Relaxed structures: Zr2FeSi2

One point defect at a time was put into Zr2FeSi2: Fe-on-Si antisite (9-fold site); Fe vacancy; C interstitial. The perfect cell has 30 atoms. Its lattice was held, and the atoms relaxed.

A neutral Fe-on-Si antisite (9-fold site) in Zr2FeSi2 (C2/m), 30-atom cell, spin-polarized, relaxed in r2SCAN:
30
Lattice="-4.9332 -5.8536 -0.001 -4.9332 5.8536 -0.001 4.5364 0 -8.307" pbc="T T T"
Si 0.719 0 -7.759
Si 0.721 -3.896 -7.747
Si 0.721 3.896 -7.747
Fe 1.761 -1.946 -7.202
Fe -3.177 0 -7.238
Fe 1.761 1.946 -7.202
Zr 3.735 0 -6.851
Zr -1.189 -1.936 -6.846
Zr -1.189 1.936 -6.846
Si -1.985 -3.894 -5.156
Si -1.985 3.894 -5.156
Si -2.012 0 -5.134
Zr -4.059 -1.912 -4.994
Zr 0.878 0 -5.004
Zr -4.059 1.912 -4.994
Zr -1.285 -1.929 -3.302
Zr -6.188 0 -3.306
Zr -1.285 1.929 -3.302
Si -3.353 -3.904 -3.159
Si -3.353 3.904 -3.159
Fe -3.336 0 -3.119
Zr -4.142 -1.953 -1.475
Zr 0.782 0 -1.468
Zr -4.142 1.953 -1.475
Fe -7.088 -1.943 -1.112
Fe -2.125 0 -1.096
Fe -7.088 1.943 -1.112
Si -6.044 -3.882 -0.553
Si -6.034 0 -0.567
Si -6.044 3.882 -0.553

A neutral Fe-on-Si antisite (9-fold site) in Zr2FeSi2 (C2/m), 30-atom cell, spin-polarized, relaxed in PBEsol:
30
Lattice="-4.9071 -5.8077 -0.0061 -4.9071 5.8077 -0.0061 4.5038 0 -8.2552" pbc="T T T"
Si 0.735 -3.867 -7.67
Si 0.727 0 -7.663
Si 0.735 3.867 -7.67
Fe -3.157 0 -7.274
Fe 1.759 -1.937 -7.23
Fe 1.759 1.937 -7.23
Zr -1.175 -1.924 -6.819
Zr -6.076 0 -6.838
Zr -1.175 1.924 -6.819
Si -2.003 -3.87 -5.166
Si -2.003 3.87 -5.166
Si -2.04 0 -5.149
Zr -4.041 -1.886 -4.951
Zr 0.872 0 -4.985
Zr -4.041 1.886 -4.951
Zr -1.303 -1.915 -3.291
Zr -6.162 0 -3.29
Zr -1.303 1.915 -3.291
Si -3.339 -3.885 -3.107
Fe -3.213 0 -3.082
Si -3.339 3.885 -3.107
Zr -4.128 -1.917 -1.466
Zr -4.128 1.917 -1.466
Zr 0.747 0 -1.427
Fe -7.058 -1.932 -1.05
Fe -7.058 1.932 -1.05
Fe -2.165 0 -1.035
Si -6.029 -3.862 -0.587
Si -6.028 0 -0.594
Si -6.029 3.862 -0.587

A neutral Fe-on-Si antisite (9-fold site) in Zr2FeSi2 (C2/m), 30-atom cell, spin-polarized, relaxed in r2SCAN+rVV10:
30
Lattice="-4.923 -5.8405 -0.0008 -4.923 5.8405 -0.0008 4.5274 0 -8.291" pbc="T T T"
Si 0.721 -3.889 -7.733
Si 0.72 0 -7.743
Si 0.721 3.889 -7.733
Fe 1.756 -1.943 -7.19
Fe -3.17 0 -7.224
Fe 1.756 1.943 -7.19
Zr -1.183 -1.933 -6.831
Zr 3.729 0 -6.838
Zr -1.183 1.933 -6.831
Si -1.98 -3.886 -5.146
Si -2.007 0 -5.125
Si -1.98 3.886 -5.146
Zr -4.05 -1.907 -4.984
Zr 0.876 0 -4.996
Zr -4.05 1.907 -4.984
Zr -1.282 -1.925 -3.294
Zr -6.174 0 -3.297
Zr -1.282 1.925 -3.294
Si -3.346 -3.896 -3.152
Si -3.346 3.896 -3.152
Fe -3.333 0 -3.115
Zr -4.136 -1.948 -1.472
Zr 0.779 0 -1.466
Zr -4.136 1.948 -1.472
Fe -7.072 -1.938 -1.108
Fe -2.124 0 -1.097
Fe -7.072 1.938 -1.108
Si -6.033 -3.874 -0.551
Si -6.021 0 -0.564
Si -6.033 3.874 -0.551

A neutral Fe vacancy in Zr2FeSi2 (C2/m), 30-atom cell, relaxed in r2SCAN:
29
Lattice="-4.9332 -5.8536 -0.001 -4.9332 5.8536 -0.001 4.5364 0 -8.307" pbc="T T T"
Si 0.788 -4.006 -7.705
Si 0.721 0 -7.696
Si 0.788 4.006 -7.705
Fe 1.743 -1.983 -7.299
Fe 1.743 1.983 -7.299
Zr -1.206 -1.935 -6.897
Zr 3.747 0 -6.878
Zr -1.206 1.935 -6.897
Si -2.001 -3.898 -5.202
Si -1.979 0 -5.157
Si -2.001 3.898 -5.202
Zr -4.066 -1.991 -4.97
Zr 0.896 0 -4.98
Zr -4.066 1.991 -4.97
Zr -1.266 -1.945 -3.303
Zr -6.202 0 -3.314
Zr -1.266 1.945 -3.303
Si -3.327 -3.905 -3.124
Si -3.327 0 -3.126
Si -3.327 3.905 -3.124
Zr -4.131 -1.963 -1.442
Zr -9.059 0 -1.421
Zr -4.131 1.963 -1.442
Fe -7.08 -1.981 -1.062
Fe -7.08 1.981 -1.062
Fe -2.204 0 -1.009
Si -6.062 -3.927 -0.595
Si -6.17 0 -0.585
Si -6.062 3.927 -0.595

A neutral Fe vacancy in Zr2FeSi2 (C2/m), 30-atom cell, relaxed in PBEsol:
29
Lattice="-4.9071 -5.8077 -0.0061 -4.9071 5.8077 -0.0061 4.5038 0 -8.2552" pbc="T T T"
Si -4.113 -1.806 -7.661
Si 0.703 0 -7.651
Si -4.113 1.806 -7.661
Fe 1.729 -1.974 -7.245
Fe 1.729 1.974 -7.245
Zr -1.186 -1.93 -6.853
Zr -1.186 1.93 -6.853
Zr 3.724 0 -6.83
Si -1.987 -3.869 -5.171
Si -1.978 0 -5.15
Si -1.987 3.869 -5.171
Zr -4.052 -1.978 -4.952
Zr 0.884 0 -4.956
Zr -4.052 1.978 -4.952
Zr -1.269 -1.924 -3.284
Zr -6.178 0 -3.286
Zr -1.269 1.924 -3.284
Si -3.323 -3.873 -3.112
Si -3.329 0 -3.118
Si -3.323 3.873 -3.112
Zr -4.121 -1.949 -1.439
Zr -9.025 0 -1.437
Zr -4.121 1.949 -1.439
Fe -7.041 -1.97 -1.077
Fe -7.041 1.97 -1.077
Fe -2.201 0 -1.021
Si -6.017 -3.902 -0.596
Si -6.158 0 -0.558
Si -6.017 3.902 -0.596

A neutral Fe vacancy in Zr2FeSi2 (C2/m), 30-atom cell, relaxed in r2SCAN+rVV10:
29
Lattice="-4.923 -5.8405 -0.0008 -4.923 5.8405 -0.0008 4.5274 0 -8.291" pbc="T T T"
Si 0.79 -4.002 -7.689
Si 0.717 0 -7.682
Si 0.79 4.002 -7.689
Fe 1.739 -1.979 -7.283
Fe 1.739 1.979 -7.283
Zr -1.2 -1.933 -6.882
Zr 3.741 0 -6.863
Zr -1.2 1.933 -6.882
Si -1.997 -3.89 -5.19
Si -1.979 0 -5.152
Si -1.997 3.89 -5.19
Zr -4.059 -1.987 -4.961
Zr 0.892 0 -4.971
Zr -4.059 1.987 -4.961
Zr -1.263 -1.939 -3.297
Zr -6.187 0 -3.305
Zr -1.263 1.939 -3.297
Si -3.32 -3.896 -3.118
Si -3.321 0 -3.121
Si -3.32 3.896 -3.118
Zr -4.124 -1.958 -1.44
Zr -9.042 0 -1.422
Zr -4.124 1.958 -1.44
Fe -7.064 -1.977 -1.061
Fe -7.064 1.977 -1.061
Fe -2.2 0 -1.009
Si -6.047 -3.919 -0.593
Si -6.159 0 -0.578
Si -6.047 3.919 -0.593

A neutral C interstitial in Zr2FeSi2 (C2/m), 30-atom cell, relaxed in r2SCAN:
31
Lattice="-4.9332 -5.8536 -0.001 -4.9332 5.8536 -0.001 4.5364 0 -8.307" pbc="T T T"
Si 0.799 -3.902 -7.718
Si 0.767 0 -7.716
Si 0.767 3.903 -7.716
Fe 1.789 -1.956 -7.309
Fe -3.144 0.005 -7.31
Fe 1.79 1.951 -7.311
Zr -1.146 1.951 -6.911
Zr -1.161 -1.974 -6.841
Zr -6.094 0.023 -6.842
Si -2.016 -3.902 -5.167
Si -2.025 0.036 -5.238
Si -2.025 3.866 -5.238
Zr -4.03 -1.969 -4.999
Zr 0.903 0.018 -4.998
Zr -4.127 1.951 -4.908
Zr -1.251 -1.8 -3.309
Zr -6.184 -0.151 -3.31
Zr -1.306 1.951 -3.312
Si -3.353 -3.902 -3.149
Si -3.305 -0.031 -3.114
Si -3.305 3.933 -3.114
C -5.873 1.951 -3.026
Zr -4.136 1.951 -1.482
Zr -4.128 -1.962 -1.437
Zr -9.061 0.01 -1.438
Fe -6.946 1.951 -1.216
Fe -7.068 -1.957 -1.016
Fe -2.135 0.006 -1.015
Si -6.038 -3.902 -0.601
Si -6.038 -0.038 -0.562
Si -6.038 3.941 -0.562

A neutral C interstitial in Zr2FeSi2 (C2/m), 30-atom cell, relaxed in PBEsol:
31
Lattice="-4.9071 -5.8077 -0.0061 -4.9071 5.8077 -0.0061 4.5038 0 -8.2552" pbc="T T T"
Si 0.791 -3.872 -7.676
Si 0.747 0.001 -7.671
Si 0.747 3.87 -7.671
Fe 1.777 -1.936 -7.251
Fe -3.13 0 -7.257
Fe 1.78 1.936 -7.254
Zr -1.147 1.936 -6.872
Zr -1.154 -1.958 -6.801
Zr -6.061 0.022 -6.807
Si -2.012 0.038 -5.207
Si -2.012 3.834 -5.207
Si -1.999 -3.872 -5.128
Zr -4.013 -1.952 -4.982
Zr 0.894 0.016 -4.976
Zr -4.117 1.936 -4.882
Zr -1.25 -1.774 -3.289
Zr -6.157 -0.162 -3.295
Zr -1.308 1.936 -3.286
Si -3.372 -3.872 -3.141
Si -3.306 -0.029 -3.101
Si -3.306 3.901 -3.101
C -5.833 1.936 -3.014
Zr -4.116 1.936 -1.475
Zr -4.109 -1.946 -1.432
Zr -9.016 0.01 -1.438
Fe -6.907 1.936 -1.255
Fe -7.035 -1.944 -1.028
Fe -2.128 0.008 -1.021
Si -5.993 -3.872 -0.601
Si -6.002 -0.034 -0.57
Si -6.002 3.906 -0.57

A neutral C interstitial in Zr2FeSi2 (C2/m), 30-atom cell, relaxed in r2SCAN+rVV10:
31
Lattice="-4.923 -5.8405 -0.0008 -4.923 5.8405 -0.0008 4.5274 0 -8.291" pbc="T T T"
Si 0.796 -3.894 -7.703
Si 0.765 -0.001 -7.701
Si 0.765 3.895 -7.701
Fe 1.786 -1.952 -7.295
Fe -3.137 0.005 -7.295
Fe 1.787 1.947 -7.296
Zr -1.141 1.947 -6.895
Zr -1.156 -1.969 -6.826
Zr -6.079 0.022 -6.827
Si -2.009 -3.894 -5.155
Si -2.021 0.037 -5.228
Si -2.021 3.857 -5.228
Zr -4.022 -1.965 -4.99
Zr 0.901 0.018 -4.989
Zr -4.118 1.947 -4.901
Zr -1.249 -1.792 -3.303
Zr -6.171 -0.154 -3.303
Zr -1.302 1.947 -3.305
Si -3.344 -3.894 -3.143
Si -3.301 -0.03 -3.108
Si -3.301 3.923 -3.108
C -5.864 1.947 -3.021
Zr -4.128 1.947 -1.478
Zr -4.12 -1.957 -1.436
Zr -9.043 0.011 -1.436
Fe -6.934 1.947 -1.209
Fe -7.053 -1.954 -1.015
Fe -2.13 0.007 -1.015
Si -6.023 -3.894 -0.599
Si -6.024 -0.038 -0.561
Si -6.024 3.932 -0.561
